Relaxed crystal structures

KNa2Cu3P2 (R-3m), relaxed in r2SCAN+rVV10:
{"group": "R-3m", "cell": {"a": 5.229, "c": 19.344}, "sites": [["K", "3a", 0, 0, 0], ["Na", "6c", 0, 0, 0.4099], ["Cu", "9d", 0.5, 0, 0.5], ["P", "6c", 0, 0, 0.2521]]}

K2CuP (Cmcm), relaxed in r2SCAN+rVV10:
{"group": "Cmcm", "cell": {"a": 9.771, "b": 7.369, "c": 5.651}, "sites": [["K", "8g", 0.1683, 0.6429, 0.25], ["Cu", "4a", 0, 0, 0], ["P", "4c", 0, 0.2332, 0.25]]}

KP7 (P21/m), relaxed in r2SCAN+rVV10:
{"group": "P2_1/m", "cell": {"a": 6.754, "b": 9.594, "c": 6.721, "beta": 102.33}, "sites": [["K", "2d", 0.5, 0, 0.5], ["P", "4f", 0.034, 0.0881, 0.1119], ["P", "4f", 0.7118, 0.1347, 0.1086], ["P", "2e", 0.103, 0.25, 0.9006], ["P", "2e", 0.6125, 0.25, 0.8145], ["P", "2e", 0.8482, 0.25, 0.6486]]}

KP7 (P21/m), relaxed in r2SCAN+rVV10:
{"group": "P2_1/m", "cell": {"a": 6.607, "b": 9.612, "c": 6.663, "beta": 99.37}, "sites": [["K", "2a", 0, 0, 0], ["P", "2e", 0.2947, 0.25, 0.1761], ["P", "2e", 0.3426, 0.25, 0.5024], ["P", "2e", 0.6037, 0.25, 0.1202], ["P", "4f", 0.206, 0.6351, 0.6222], ["P", "4f", 0.4198, 0.5876, 0.4087]]}

KP8 (P1), relaxed in r2SCAN:
{"group": "P1", "cell": {"a": 10.865, "b": 6.917, "c": 6.746, "alpha": 92.64, "beta": 83.42, "gamma": 98.8}, "sites": [["K", "1a", 0.362, 0.681, 0.374], ["K", "1a", 0.6825, 0.2886, 0.4852], ["P", "1a", -0.0352, 0.1168, 0.0336], ["P", "1a", 0.0163, 0.8009, -0.0026], ["P", "1a", 0.1084, 0.2903, 0.8314], ["P", "1a", 0.1841, 0.8429, 0.7811], ["P", "1a", 0.7977, 0.0928, 0.8743], ["P", "1a", 0.8732, 0.6453, 0.8185], ["P", "1a", 0.1634, 0.0836, 0.59], ["P", "1a", 0.8164, 0.8659, 0.6364], ["P", "1a", 0.3585, 0.1989, 0.5237], ["P", "1a", 0.6219, 0.7513, 0.6262], ["P", "1a", 0.2547, 0.2925, 1.033], ["P", "1a", 0.3031, 0.9886, 1.0035], ["P", "1a", 0.7275, 0.6266, 1.0763], ["P", "1a", 0.6774, -0.0712, 1.1127], ["P", "1a", 0.4162, 0.2255, 0.8245], ["P", "1a", 0.5645, 0.7007, 0.9426]]}

KP8 (P1), relaxed in r2SCAN+rVV10:
{"group": "P1", "cell": {"a": 10.629, "b": 6.804, "c": 6.621, "alpha": 92.81, "beta": 82.93, "gamma": 97.98}, "sites": [["K", "1a", 0.362, 0.681, 0.374], ["K", "1a", 0.6962, 0.3008, 0.4756], ["P", "1a", 0.9644, 0.1248, 0.0424], ["P", "1a", 0.0191, 0.803, 1.0037], ["P", "1a", 0.1101, 0.2998, 0.8347], ["P", "1a", 0.1914, 0.8457, 0.7846], ["P", "1a", 0.7959, 0.1027, 0.8779], ["P", "1a", 0.8783, 0.6491, 0.8129], ["P", "1a", 0.1686, 0.0885, 0.5885], ["P", "1a", 0.8205, 0.8764, 0.6305], ["P", "1a", 0.3676, 0.2035, 0.5206], ["P", "1a", 0.6228, 0.761, 0.6174], ["P", "1a", 0.2588, 0.3028, 0.0391], ["P", "1a", 0.3102, 0.994, 0.0109], ["P", "1a", 0.7273, 0.6262, 0.0736], ["P", "1a", 0.6726, 0.9327, 0.1164], ["P", "1a", 0.4255, 0.2318, 0.8269], ["P", "1a", 0.5614, 0.704, 0.9377]]}

K3P11 (R32), relaxed in r2SCAN+rVV10:
{"group": "R32", "cell": {"a": 8.504, "c": 19.798}, "sites": [["K", "6c", 0, 0, 0.2515], ["K", "3b", 0, 0, 0.5], ["P", "6c", 0, 0, 0.0921], ["P", "9d", 0.3486, 0, 0], ["P", "18f", 0.089, 0.8167, 0.0457]]}

CsK2P11 (R32), relaxed in r2SCAN+rVV10:
{"group": "R32", "cell": {"a": 8.589, "c": 19.982}, "sites": [["K", "6c", 0, 0, 0.2524], ["Cs", "3b", 0, 0, 0.5], ["P", "6c", 0, 0, 0.0921], ["P", "9d", 0.3451, 0, 0], ["P", "18f", 0.0872, 0.8188, 0.0451]]}

CsK2P11 (C2), relaxed in r2SCAN+rVV10:
{"group": "C2", "cell": {"a": 15.022, "b": 8.653, "c": 7.358, "beta": 120.86}, "sites": [["K", "4c", 0.7411, 0, 0.2533], ["Cs", "2b", 0, 0.4999, 0.5], ["P", "4c", 0.0527, 0.0255, 0.2909], ["P", "2a", 0, 0.3674, 0], ["P", "4c", 0.1861, 0.8546, 0.0669], ["P", "4c", 0.9291, 0.2001, 0.1074], ["P", "4c", 0.1697, 0.0724, 0.191], ["P", "4c", 0.9783, 0.8036, 0.1231]]}

CsK2As7P4 (P1), relaxed in r2SCAN:
{"group": "P1", "cell": {"a": 9.022, "b": 8.77, "c": 7.465, "alpha": 119.41, "beta": 112.37, "gamma": 62.28}, "sites": [["K", "1a", 0.7665, 0.7155, 0.253], ["K", "1a", 0.3129, 0.1727, 0.7566], ["Cs", "1a", 0.5581, 0.4471, 0.5157], ["As", "1a", 0.0051, 0.0887, 0.3402], ["As", "1a", 0.0477, 0.8753, 0.7225], ["As", "1a", 0.7529, 0.0356, 0.0624], ["As", "1a", 0.912, 0.2185, 0.8867], ["As", "1a", 0.0768, 0.279, 0.2492], ["As", "1a", 0.223, 0.7767, 0.2143], ["As", "1a", 0.3209, 0.8216, 0.9821], ["P", "1a", 0.8893, 0.7695, 0.8005], ["P", "1a", 0.6614, 0.2695, 0.9495], ["P", "1a", 0.3474, 0.1061, 0.1896], ["P", "1a", 0.0605, 0.5969, 0.975]]}

CsK2As6P5 (P1), relaxed in r2SCAN:
{"group": "P1", "cell": {"a": 9.101, "b": 8.728, "c": 7.389, "alpha": 118.54, "beta": 112.73, "gamma": 61.4}, "sites": [["K", "1a", 0.7665, 0.7155, 0.253], ["K", "1a", 0.3178, 0.1754, 0.7576], ["Cs", "1a", 0.5344, 0.4503, 0.5015], ["As", "1a", 0.0168, 0.0793, 0.3418], ["As", "1a", 0.0412, 0.8801, 0.7223], ["As", "1a", 0.7574, 0.04, 0.0719], ["As", "1a", 0.9077, 0.2248, 0.8871], ["As", "1a", 0.0801, 0.2751, 0.2486], ["As", "1a", 0.3167, 0.815, 0.9827], ["P", "1a", 0.2205, 0.7795, 0.2084], ["P", "1a", 0.8902, 0.7734, 0.8084], ["P", "1a", 0.6608, 0.2787, 0.9574], ["P", "1a", 0.3493, 0.0954, 0.1838], ["P", "1a", 0.0735, 0.6041, 0.995]]}

CsK2As7P4 (P1), relaxed in r2SCAN+rVV10:
{"group": "P1", "cell": {"a": 8.891, "b": 8.585, "c": 7.311, "alpha": 120.24, "beta": 111.67, "gamma": 62.63}, "sites": [["K", "1a", 0.7665, 0.7155, 0.253], ["K", "1a", 0.329, 0.1449, 0.7409], ["Cs", "1a", 0.5741, 0.4474, 0.5185], ["As", "1a", 0.0036, 0.0847, 0.341], ["As", "1a", 0.0673, 0.8566, 0.7111], ["As", "1a", 0.7576, 0.0195, 0.0488], ["As", "1a", 0.9251, 0.2088, 0.8806], ["As", "1a", 0.079, 0.2813, 0.2555], ["As", "1a", 0.2293, 0.7676, 0.2151], ["As", "1a", 0.3347, 0.8126, 0.9835], ["P", "1a", 0.9043, 0.7459, 0.7847], ["P", "1a", 0.6684, 0.2569, 0.9356], ["P", "1a", 0.3555, 0.1087, 0.2003], ["P", "1a", 0.0719, 0.5753, 0.966]]}

CsK2As7P4 (P21/c), relaxed in r2SCAN+rVV10:
{"group": "P2_1/n", "cell": {"a": 12.517, "b": 10.447, "c": 12.654, "beta": 90.51}, "sites": [["K", "4e", 0.9757, 0.877, 0.2631], ["K", "4e", 0.9742, 0.6291, 0.7347], ["Cs", "4e", 0.8005, 0.2438, 0], ["P", "4e", 0.5055, 0.2529, 0.0011], ["P", "4e", 0.1266, 0.0942, 0.1604], ["P", "4e", 0.1268, 0.4048, 0.8254], ["P", "4e", 0.0973, 0.1382, 0.9977], ["As", "4e", 0.0888, 0.3608, -0.0038], ["As", "4e", 0.2544, 0.0887, 0.9047], ["As", "4e", 0.2549, 0.4148, 0.0963], ["As", "4e", 0.2838, 0.2959, 0.8118], ["As", "4e", 0.2826, 0.2059, 0.1867], ["As", "4e", 0.3895, 0.0976, 0.0509], ["As", "4e", 0.3872, 0.4067, 0.9508]]}

CsK2As7P4 (P-1), relaxed in r2SCAN+rVV10:
{"group": "P-1", "cell": {"a": 9.173, "b": 9.919, "c": 9.398, "alpha": 97.41, "beta": 88.28, "gamma": 80.66}, "sites": [["K", "2i", 0.7094, 0.9206, 0.2452], ["K", "2i", 0.2534, 0.5736, 0.6979], ["Cs", "2i", 0.7693, 0.2561, 0.7935], ["P", "2i", 0.4726, 0.2594, 0.4917], ["P", "2i", 0.9811, 0.0948, 0.2616], ["P", "2i", 0.2966, 0.3852, 0.9667], ["P", "2i", 0.1215, 0.1158, 0.0821], ["As", "2i", 0.0853, 0.3538, 0.0812], ["As", "2i", 0.3704, 0.0657, 0.1457], ["As", "2i", 0.1177, 0.4288, 0.3422], ["As", "2i", 0.4651, 0.2788, 0.1062], ["As", "2i", 0.0839, 0.2172, 0.4444], ["As", "2i", 0.34, 0.0923, 0.4092], ["As", "2i", 0.388, 0.4155, 0.3434]]}

CsK2As7P4 (P-1), relaxed in r2SCAN+rVV10:
{"group": "P-1", "cell": {"a": 9.21, "b": 9.703, "c": 9.798, "alpha": 94.87, "beta": 77.31, "gamma": 80.55}, "sites": [["K", "2i", 0.6627, 0.9238, 0.2556], ["K", "2i", 0.3051, 0.5853, 0.7006], ["Cs", "2i", 0.8095, 0.2617, 0.832], ["P", "2i", 0.379, 0.2701, 0.4814], ["P", "2i", 0.9426, 0.087, 0.255], ["P", "2i", 0.315, 0.379, 0.9587], ["P", "2i", 0.1227, 0.1055, 0.0802], ["As", "2i", 0.0811, 0.3472, 0.0716], ["As", "2i", 0.3522, 0.0642, 0.1533], ["As", "2i", 0.0512, 0.4318, 0.3285], ["As", "2i", 0.448, 0.2853, 0.1093], ["As", "2i", 1.0001, 0.2169, 0.4344], ["As", "2i", 0.2633, 0.0947, 0.4129], ["As", "2i", 0.3183, 0.4287, 0.3366]]}

KP8 (P-1), relaxed in r2SCAN+rVV10:
{"group": "P-1", "cell": {"a": 11.385, "b": 7.045, "c": 12.66, "alpha": 93.4, "beta": 79.15, "gamma": 106.14}, "sites": [["K", "2i", 0.3399, 0.4155, 0.1281], ["K", "2i", 0.6643, 0.0892, 0.1155], ["P", "2i", 0.9483, 0.9632, 0.3683], ["P", "2i", 0.9465, 0.6408, 0.4012], ["P", "2i", 0.1194, 0.0657, 0.2509], ["P", "2i", 0.8158, 0.4604, 0.3018], ["P", "2i", 0.1261, 0.6164, 0.3082], ["P", "2i", 0.8139, 0.9178, 0.2604], ["P", "2i", 0.1574, 0.8021, 0.1654], ["P", "2i", 0.8337, 0.6541, 0.1652], ["P", "2i", 0.3568, 0.9022, 0.1349], ["P", "2i", 0.6482, 0.5595, 0.1313], ["P", "2i", 0.2382, 0.1179, 0.3754], ["P", "2i", 0.6449, 0.4957, 0.4089], ["P", "2i", 0.2426, 0.8145, 0.4138], ["P", "2i", 0.6453, 0.8075, 0.3838], ["P", "2i", 0.3935, -0.0017, 0.2958], ["P", "2i", 0.539, 0.5627, 0.293]]}

KP8 (P2/c), relaxed in r2SCAN+rVV10:
{"group": "P2/c", "cell": {"a": 6.84, "b": 6.565, "c": 21.108, "beta": 99.71}, "sites": [["K", "4g", 0.1935, 0.0818, 0.4247], ["P", "4g", 0.1598, 0.3084, 0.6137], ["P", "4g", 0.1743, 0.4542, 0.1883], ["P", "4g", 0.2383, 0.4782, 0.5309], ["P", "4g", 0.2834, 0.204, 0.0598], ["P", "4g", 0.3385, 0.3427, 0.7614], ["P", "4g", 0.3721, 0.4665, 0.3474], ["P", "4g", 0.3949, 0.2408, 0.1608], ["P", "4g", 0.4685, 0.2956, 0.5918]]}
